Relaxed structures: amorphous Sn37In30Ga20Zn13 oxide

A learned potential made each cell by melting and quenching, and DFT then relaxed it at 0 K.

A cell of the glass, with its volume free (Ga8In12O63Sn14Zn5), relaxed in r2SCAN+rVV10:
102
Lattice="11.0196 0 0 0 11.0196 0 0 0 11.0196" pbc="T T T"
O 9.861 9.492 0.085
Zn 9.675 7.521 0.241
Sn 4.979 3.91 0.272
O 3.584 10.85 0.338
In 2.106 1.28 0.463
O 4.265 8.257 0.533
O 0.523 2.957 0.763
Sn 1.142 4.947 0.844
Ga 3.619 6.631 1.108
O 7.863 7.809 1.19
In 6.979 9.678 1.237
O 10.335 5.791 1.256
Ga 6.958 6.242 1.265
Zn 9.251 3.94 1.378
O 3.237 4.755 1.362
O 0.443 0.529 1.664
In 3.617 9.632 1.976
Sn 10.219 10.088 1.983
O 5.454 3.404 2.149
O 5.32 6.395 2.057
O 10.88 8.223 2.284
O 8.354 10.757 2.311
O 7.956 5.09 2.363
O 2.539 1.936 2.474
Sn 0.549 2.277 2.81
O 9.569 2.543 2.83
O 0.924 4.328 2.817
O 3.018 7.407 2.79
O 5.491 9.896 2.836
Zn 3.631 3.446 2.993
Zn 9.805 6.6 3.045
O 1.955 9.785 3.23
Ga 1.345 8.005 3.381
Sn 6.858 3.939 3.597
In 4.685 6.74 4.007
In 8.684 1.01 4.096
O 10.361 10.47 4.1
O 6.831 2.064 4.157
O 5.262 4.778 4.441
O 0.624 6.703 4.396
Ga 1.196 5.006 4.512
O 8.881 7.465 4.478
O 0.839 1.539 4.67
O 2.75 3.983 4.767
Sn 5.687 10.039 4.828
Sn 1.632 10.752 4.98
O 8.123 4.64 5.083
O 5.818 8.056 5.158
O 7.636 10.358 5.325
O 3.561 9.84 5.423
O 0.053 3.982 5.476
In 9.669 9.172 5.597
O 5.23 0.713 5.804
Ga 8.176 6.454 5.86
O 0.931 9.091 5.944
O 8.772 1.981 5.979
Ga 4.085 4.503 5.988
O 3.852 6.401 5.964
In 6.685 2.149 6.377
In 1.349 2.691 6.5
Sn 9.377 3.783 6.557
O 2.207 0.799 6.662
O 5.131 3.356 6.925
O 6.659 6.033 6.899
O 9.427 5.708 7.092
Sn 5.246 7.401 7.128
O 8.644 8.087 7.127
Sn 3.96 10.97 7.185
O 9.686 10.518 7.39
O 2.664 4.071 7.483
O 5.528 9.492 7.462
In 7.663 10.106 7.565
Sn 1.786 8.351 7.65
O 10.721 2.89 7.845
O 0.976 6.482 7.752
O 7.054 0.98 8.147
O 7.792 3.696 8.062
Ga 10.108 7.103 8.181
O 3.44 7.278 8.362
Zn 4.066 3.02 8.545
O 2.97 9.76 8.49
O 4.376 1.121 8.695
O 0.182 8.607 8.807
Sn 2.396 5.539 8.95
In 7.379 5.723 8.929
O 6.03 7.446 9.026
In 10.552 10.526 9.323
Sn 7.838 2.262 9.49
O 4.195 4.755 9.572
O 9.111 6.65 9.647
O 1.012 1.052 9.697
In 4.653 8.91 9.675
Sn 10.822 2.696 9.836
O 0.996 4.411 9.863
O 9.389 1.134 9.952
Ga 4.944 0.892 10.461
O 9.086 3.613 10.495
O 6.082 10.349 10.513
O 6.25 2.294 10.66
O 3.734 2.414 10.794
O 6.575 5.147 10.844
O 2.109 6.525 10.902

A cell of the glass, with its volume free (Ga7In11O60Sn14Zn5), relaxed in r2SCAN+rVV10:
97
Lattice="10.7387 0 0 0 10.7387 0 0 0 10.7387" pbc="T T T"
Ga 2.629 2.392 0.004
O 4.034 0.664 0.145
Sn 5.689 7.795 0.075
O 9.439 2.374 0.334
O 7.062 4.47 0.427
Zn 3.436 5.614 0.627
O 10.662 9.047 0.601
Sn 10.292 0.493 0.731
O 1.744 6.742 0.741
O 7.657 7.171 0.653
O 4.193 3.749 0.774
Ga 10.453 3.83 0.848
O 4.978 6.534 1.458
O 2.332 9.364 1.493
O 2.764 1.949 1.839
O 8.691 10.487 1.896
Sn 3.644 0.033 1.996
O 5.169 9.296 2.1
In 7.18 5.591 2.178
Sn 0.936 7.987 2.226
O 0.908 4.05 2.251
O 0.195 1.13 2.569
O 5.223 1.237 2.671
Sn 4.604 3.132 2.675
O 8.898 4.305 2.675
O 10.066 6.918 2.898
Zn 4.278 7.72 2.897
In 6.755 10.51 3.028
O 6.304 3.932 3.336
Sn 1.556 2.447 3.399
O 2.434 7.537 3.54
O 0.168 9.255 3.627
In 10.56 5.049 3.746
Sn 9.607 0.144 3.757
O 2.789 0.451 3.873
Ga 8.031 3.208 3.912
O 7.409 6.763 3.886
O 7.991 1.379 3.977
O 3.2 3.465 4.019
Ga 8.984 7.782 4.189
O 4.641 6.485 4.357
O 8.219 9.478 4.356
O 0.036 3.013 4.554
O 5.594 10.336 4.839
In 1.525 9.798 5.13
Ga 4.191 0.713 5.203
O 1.081 5.542 5.286
Sn 2.867 6.465 5.337
Ga 6.198 6.666 5.326
O 10.616 0.346 5.494
O 8.512 3.771 5.621
O 9.555 7.23 5.88
O 4.921 2.23 6.008
O 1.856 8.051 6.207
O 2.988 10.66 6.348
O 6.766 8.046 6.404
In 6.806 10.202 6.493
In 10.633 3.513 6.569
O 6.239 5.366 6.619
O 1.748 2.404 6.71
O 3.356 4.947 6.7
In 6.873 3.386 6.886
Zn 0.433 6.829 6.946
O 4.226 7.33 6.877
Zn 9.456 0.469 6.977
Sn 3.552 3.043 7.217
Ga 8.411 7.836 7.174
O 7.606 1.411 7.372
O 8.567 9.634 7.506
In 3.475 9.065 7.616
O 5.202 10.374 7.835
O 0.186 5.063 7.856
Sn 4.731 5.772 8.026
O 10.182 1.955 8.052
In 1.392 1.093 8.377
O 5.194 3.753 8.358
O 1.815 9.872 8.559
O 8.082 3.888 8.666
O 8.747 7.215 8.87
O 0.936 7.402 8.863
O 3.199 2.103 8.961
Sn 8.477 1.953 9.28
O 6.1 6.43 9.347
O 3.214 5.646 9.422
Sn 1.082 5.582 9.586
Sn 5.444 0.085 9.702
O 9.208 0.071 9.813
Sn 8.062 5.574 9.834
O 4.122 8.684 9.843
O 6.596 1.683 10.043
Zn 5.702 3.438 10.247
In 1.901 8.701 10.231
In 8.781 8.789 10.334
O 6.732 9.444 10.348
O 1.322 3.761 10.429
O 1.224 1.027 10.521
O 9.943 5.354 10.643

A cell of the glass, with its volume free (Ga8In12O63Sn14Zn5), relaxed in r2SCAN+rVV10:
102
Lattice="10.8588 0 0 0 10.8588 0 0 0 10.8588" pbc="T T T"
Ga 0.834 4.796 0.03
In 6.78 7.276 0.027
In 6.577 3.068 0.242
O 10.577 3.318 0.161
O 8.446 1.969 0.436
O 10.614 6.132 0.556
O 5.933 0.751 0.704
O 5.794 5.351 0.69
In 10.732 8.193 0.692
O 2.406 4.531 1.022
O 8.534 7.465 1.171
O 5.825 8.388 1.51
Ga 1.296 0.837 1.695
O 7.841 4.119 1.658
O 10.291 0.791 1.845
Zn 9.123 5.69 1.785
Sn 3.898 7.874 1.808
Sn 9.729 2.816 1.942
O 1.872 7.889 1.932
O 3.181 1.466 2.027
O 7.982 10.273 2.014
Sn 5.94 10.4 2.329
Sn 2.737 3.409 2.596
O 4.004 9.769 2.566
O 0.948 2.496 2.716
Sn 6.152 4.972 2.699
O 10.259 8.9 2.79
O 4.674 3.596 3.027
O 4.5 6.302 2.972
O 10.077 4.507 3.091
Ga 9.196 0.144 3.197
In 8.248 8.225 3.152
O 1.589 10.584 3.263
O 8.621 1.983 3.439
O 7.493 6.272 3.434
Ga 3.436 0.354 3.695
Sn 1.178 8.493 3.727
O 5.266 0.83 3.828
O 6.755 9.445 3.904
O 2.191 4.803 3.977
O 6.834 3.916 4.384
Ga 3.464 6.124 4.521
Zn 5.45 2.577 4.622
O 2.982 7.893 4.574
Sn 0.323 4.892 4.815
O 0.366 6.91 4.785
In 0.65 0.787 4.95
O 9.559 10.846 5.004
O 2.633 1.402 5.134
Sn 8.592 3.163 5.067
Ga 7.655 6.22 5.316
O 8.563 7.865 5.31
O 10.695 2.766 5.466
O 0.946 9.471 5.52
O 9.268 4.998 5.605
In 5.794 9.208 5.61
O 5.95 7.192 5.715
O 4.029 10.197 5.918
O 4.167 5.36 6
In 10.275 8.199 6.379
Zn 2.628 8.866 6.352
O 7.856 2.052 6.51
O 4.817 2.618 6.494
O 1.416 4.776 6.616
O 7.077 5.154 6.778
Sn 3.535 0.996 7.029
In 8.71 0.196 7.064
Ga 3.477 4.018 7.073
O 6.899 9.993 7.134
Zn 0.601 3.009 7.42
Sn 5.526 6.302 7.46
O 2.301 7.444 7.66
O 10.175 9.766 7.748
Zn 6.398 2.451 7.829
O 2.499 2.579 7.763
O 10.236 6.716 7.871
Ga 1.092 6.043 7.971
O 2.344 10.41 8.02
O 4.829 8.222 8.113
In 8.57 5.402 8.211
O 10.053 4.001 8.414
O 5.03 0.925 8.509
O 10.716 1.429 8.517
O 4.456 4.932 8.451
Sn 5.823 9.938 8.825
O 8.026 0.9 8.961
O 6.972 6.555 8.965
O 7.45 3.547 9.195
Sn 0.619 10.502 9.213
Sn 3.099 8.373 9.291
O 1.834 5.198 9.417
Sn 9.267 2.51 9.484
O 1.283 8.673 9.963
O 7.156 9.192 10.014
O 4.223 9.82 10.164
In 3.895 4.967 10.45
O 4.573 2.97 10.612
O 10.103 9.96 10.612
O 3.801 7.119 10.741
O 1.775 0.613 10.755
In 3.904 1.005 10.77
In 8.233 10.745 10.855

A cell of the glass, with its volume free (Ga7In11O60Sn14Zn5), relaxed in r2SCAN+rVV10:
97
Lattice="10.7618 0 0 0 10.7618 0 0 0 10.7618" pbc="T T T"
O 1.318 8.741 0.071
O 1.1 4.291 0.161
O 6.955 7.007 0.602
Ga 4.964 10.467 0.615
O 3.342 6.808 0.864
O 5.278 1.548 1.026
Sn 7.296 2.646 1.037
O 0.122 1.399 1.175
O 8.459 4.273 1.212
O 3.68 3.715 1.383
Sn 2.334 5.135 1.636
Ga 0.925 8.071 1.663
Sn 9.519 10.609 1.811
O 7.852 1.03 2.072
O 0.84 6.337 2.168
Ga 7.578 7.586 2.231
O 4.767 9.741 2.3
In 10.054 4.897 2.44
O 10.255 8.822 2.493
O 6.106 3.537 2.573
O 7.81 9.361 2.645
In 4.066 7.757 2.663
Sn 4.374 2.418 2.792
O 2.621 1.397 2.925
O 1.229 3.947 2.897
O 8.785 6.479 3.036
O 2.06 8.752 3.069
Sn 0.692 2.072 3.235
O 9.512 2.834 3.16
O 3.617 5.743 3.334
O 6.049 6.996 3.283
O 10.588 0.287 3.502
In 6.751 0.033 3.694
In 3.291 10.378 3.901
Sn 5.591 5.096 3.956
O 4.902 0.946 4.234
Sn 0.363 9.252 4.407
O 4.474 3.51 4.609
O 7.395 4.832 4.747
O 4.338 8.65 4.704
Sn 8.504 3.163 4.817
O 9.964 4.797 4.829
O 7.059 1.84 4.938
Ga 8.814 6.285 4.895
Zn 2.814 5.771 5.101
Zn 6.068 7.878 5.165
O 0.639 2.243 5.329
O 10.077 7.731 5.26
O 1.872 10.193 5.449
O 7.047 9.708 5.546
O 4.909 6.113 5.78
O 1.899 7.335 5.852
O 9.947 10.271 5.894
Sn 5.312 2.302 6.066
O 7.665 7.2 6.084
O 2.083 4.529 6.251
Sn 0.208 3.927 6.431
Zn 0.6 0.709 6.531
In 3.4 8.539 6.596
Sn 8.807 8.806 6.58
O 9.144 2.918 6.698
O 3.6 1.939 7.032
O 6.186 3.886 7.119
Ga 6.343 10.391 7.138
Ga 0.711 7.106 7.233
O 4.577 10.127 7.2
O 10.334 5.634 7.362
O 6.404 1.387 7.578
Sn 5.378 5.657 7.719
Zn 2.789 3.558 7.764
O 10.166 8.271 7.959
O 2.139 9.148 8.174
O 7.715 9.641 8.167
In 7.73 2.915 8.317
O 4.589 7.486 8.345
O 0.844 3.477 8.4
In 3.157 0.322 8.483
O 0.792 0.7 8.559
O 4.017 4.658 8.806
O 6.935 6.304 8.81
O 1.57 6.534 8.843
O 9.036 4.171 9.309
In 0.27 9.559 9.297
Sn 0.094 5.234 9.381
Zn 6.22 7.95 9.663
O 2.982 1.975 9.78
In 2.962 7.872 9.785
Ga 7.857 10.542 9.836
O 7.895 1.597 10.039
In 0.926 2.213 10.174
O 3.74 9.911 10.178
In 4.475 3.267 10.285
O 6.471 3.813 10.292
Sn 7.953 5.513 10.412
O 6.414 9.681 10.52
O 9.748 6.417 10.566
O 9.409 9.983 10.644

A cell of the glass, with its volume free (Ga8In12O63Sn14Zn5), relaxed in r2SCAN+rVV10:
102
Lattice="10.8105 0 0 0 10.8105 0 0 0 10.8105" pbc="T T T"
Zn 9.007 3.521 0.113
O 5.197 3.705 0.196
Sn 3.193 4 0.166
O 9.385 9.643 0.344
O 4.865 0.441 0.377
Ga 5.985 1.953 0.421
O 7.917 1.86 0.601
In 2.567 0.096 0.744
O 3.412 5.9 0.832
In 0.152 6.193 0.768
O 0.297 0.859 0.906
O 2.657 2.212 0.958
O 3.323 8.921 1.099
O 1.367 4.405 1.247
O 6.688 8.098 1.302
Ga 0.794 2.55 1.743
O 6.808 5.441 1.736
Zn 5.293 9.836 1.844
O 9.807 3.09 2.009
Zn 10.23 10.199 2.069
O 7.172 10.635 2.247
O 9.475 6.016 2.32
Ga 7.825 6.96 2.326
O 5.833 2.264 2.387
O 1.132 7.108 2.434
O 3.5 0.002 2.72
O 3.846 4.066 2.741
O 9.09 8.504 2.65
In 8.056 1.701 2.773
Sn 2.451 5.551 2.835
Sn 5.883 4.198 2.947
In 3.649 1.986 3.087
In 2.803 8.858 3.261
O 1.554 2.069 3.372
O 0.724 9.533 3.539
O 9.468 0.409 3.612
O 3.597 6.95 3.614
In 9.777 4.391 3.731
Sn 10.525 7.662 3.839
O 5.468 9.16 3.781
Sn 7.602 9.468 3.822
O 7.729 3.575 3.852
O 1.106 4.658 4.044
O 7.29 7.348 4.133
Zn 5.318 7.135 4.518
O 5.592 5.051 4.694
O 4.512 1.883 5.047
Ga 1.209 2.868 5.007
O 9.702 6.155 5.033
O 7.048 0.036 5.189
O 9.367 8.965 5.211
Sn 10.664 10.621 5.16
O 10.212 2.981 5.331
O 1.143 7.376 5.28
O 3.152 9.426 5.285
In 4.885 10.575 5.305
O 1.367 0.993 5.785
In 7.067 4.186 5.859
Zn 8.238 7.25 5.985
O 2.368 3.735 6.251
O 4.591 7.245 6.33
Ga 0.171 6.233 6.48
Sn 2.652 7.937 6.569
Sn 4.056 2.885 6.748
O 9.648 0.512 6.764
O 7.96 2.621 6.897
O 7.754 5.674 7.073
O 1.2 9.43 7.12
In 7.758 10.412 7.098
Ga 9.835 2.436 7.17
O 7.281 8.356 7.224
O 5.471 10.216 7.345
O 5.649 3.717 7.419
O 10.426 4.649 7.496
O 1.773 6.222 7.493
O 3.564 1.223 7.65
Sn 1.601 0.563 7.847
O 9.915 7.278 7.755
Ga 1.454 4.247 7.939
O 0.759 2.397 8.029
Sn 5.462 8.002 7.968
O 3.46 8.49 8.381
Ga 7.115 2.869 8.516
Sn 8.945 5.704 8.677
In 0.23 8.639 8.827
O 2.875 3.954 9.049
Sn 4.718 0.092 9.106
O 9.128 2.306 9.135
O 0.144 10.667 9.133
O 8.04 10.393 9.171
O 6.031 1.643 9.299
O 4.946 6.557 9.326
O 2.727 10.732 9.52
O 7.561 4.347 9.57
O 5.691 9.14 9.728
O 7.944 7.007 9.949
Sn 9.476 0.654 10.201
O 10.053 5.006 10.208
O 1.107 7.539 10.299
In 3.259 7.563 10.319
Sn 7.573 8.913 10.52
In 6.201 5.616 10.566

A cell of the glass, with its volume free (Ga7In11O62Sn15Zn5), relaxed in r2SCAN+rVV10:
100
Lattice="11.0159 0 0 0 11.0159 0 0 0 11.0159" pbc="T T T"
O 6.655 0.121 0.403
O 4.578 2.25 0.417
Sn 8.124 4.731 0.416
In 0.346 2.758 0.454
O 1.898 4.094 0.466
O 8.937 9.39 0.593
Zn 10.591 10.52 0.794
O 4.26 4.879 0.945
Sn 4.637 10.667 0.857
O 9.836 4.001 1.224
Sn 4.726 6.839 1.17
In 10.005 7.527 1.218
O 5.523 8.711 1.164
O 10.449 1.248 1.481
O 8.295 6.422 1.543
Zn 7.345 9.439 1.627
Sn 6.421 2.027 1.672
O 2.183 1.73 1.877
Sn 3.281 3.389 1.861
O 0.227 9.098 1.921
O 7.278 3.984 2.191
O 2.925 7.24 2.271
O 5.341 0.468 2.507
O 3.357 10.058 2.478
O 7.932 1.427 2.879
O 4.97 2.944 2.9
Sn 1.859 8.875 2.9
O 10.486 6.486 3.046
O 5.154 6.199 3.099
Ga 9.839 1.865 3.159
In 8.977 5.068 3.182
O 7.148 9.551 3.518
Ga 1.874 1.094 3.551
O 2.71 4.493 3.632
In 5.08 9.761 3.785
In 6.002 4.438 3.872
O 9.775 0.149 4.077
O 0.525 2.25 4.073
Sn 3.364 6.454 4.133
Ga 7.921 0.054 4.161
O 9.385 3.36 4.307
O 1.418 10.434 4.261
O 1.685 7.676 4.526
Ga 10.939 7.055 4.684
O 7.599 5.372 4.804
O 3.052 1.587 4.883
O 4.459 8.108 4.855
Ga 3.103 3.433 5.175
O 10.13 8.584 5.362
O 4.772 4.042 5.499
O 5.021 10.977 5.485
Sn 10.893 10.596 5.615
Sn 10.868 3.413 5.715
O 0.204 5.585 5.743
O 7.7 0.356 5.942
O 3.37 6.15 6.167
O 7.072 8.598 6.394
O 1.737 3.542 6.453
In 5.349 7.137 6.496
Sn 3.369 0.462 6.581
O 10.486 1.498 6.64
Ga 7.854 4.799 6.574
O 7.047 3.136 6.975
Sn 6.249 10.32 6.959
O 1.483 10.898 7.044
Sn 9.066 8.319 7.131
O 9.557 3.904 7.194
In 1.607 6.428 7.186
Zn 5.228 3.613 7.328
O 8.619 6.397 7.255
O 6.236 5.534 7.442
O 9.967 10.151 7.384
In 8.39 1.735 7.493
O 3.79 2.061 7.626
O 4.292 10.035 7.71
O 10.791 7.453 7.969
Zn 10.161 5.434 8.406
O 2.156 8.136 8.405
O 6.866 0.375 8.467
Sn 0.103 0.515 8.533
In 2.31 3.312 8.526
O 5.445 7.865 8.519
O 1.204 5.128 8.807
O 4.14 4.304 8.898
In 7.177 6.712 9.027
O 8.229 8.592 8.983
O 9.343 1.078 9.317
Sn 3.834 8.686 9.259
Ga 0.559 8.342 9.401
O 0.999 2.031 9.52
O 8.772 5.476 9.739
O 0.298 10.088 9.948
In 8.057 10.488 9.929
O 3.461 10.244 10.418
Sn 5.228 3.961 10.459
Zn 1.903 5.872 10.638
O 3.508 7.151 10.596
O 7.026 3.083 10.793
O 6.25 5.801 10.77
O 0.424 7.157 10.795
